Computed properties of Rb2PbPBr (Cmmm)

Rb2PbPBr was modelled from K2PbPCl (Cmmm; itself a randomly generated crystal) by replacing Cl by Br, then replacing K by Rb.

r2SCAN: meta-GGA DFT (VASP), gave the structure
PBE: plane-wave DFT (VASP), relaxed for itself
PET-OMAD-S: machine-learned potential, relaxed for itself

Computing times, on virtual CPUs of a shared server
Method | k-points | One run
r2SCAN (VASP) | 6×6×7 | not given
r2SCAN (GPAW) | 6×6×7 | 5.2 min on 4 CPUs
PBE (VASP) | 6×6×7 | not given
SCAN (VASP) | 6×6×7 | not given
PET-OMAD-S | n/a | under 1 s on 1 CPU
One run is the wall time to compute the 5-atom cell from scratch, at fixed geometry with those k-points, plus any analysis of its bands, orbitals and charges, which differs between methods.

A machine-learned potential finds that this structure, once disturbed, distorts and gains at least 57 meV per atom. The formation energy's elemental references include the Br2 molecule and orthorhombic P.

The crystal is orthorhombic, Cmmm (No. 65), with a = 6.707 Å, b = 10.801 Å, c = 5.383 Å. Its sites are P 2c (0, 1/2, 1/2); Br 2a (0, 0, 0); Rb 4j (0, 0.1733, 1/2); Pb 2b (0, 1/2, 0).

Property | r2SCAN | PBE | PET-OMAD-S
Formation energy (eV/atom) | −0.723 | −0.582 | −0.554
Volume per atom (Å³) | 39.00 | 40.60 | 37.36
Highest TO phonon at Γ (cm⁻¹) | n/a | n/a | 197

It has no band gap in r2SCAN. Local-orbital LDA in the program SIESTA disagrees on the highest TO phonon at Γ, giving 250 cm⁻¹.

At 0 K, PBE finds almost no stiffness against one strain, though local-orbital LDA in the program SIESTA finds no imaginary vibration at the zone centre.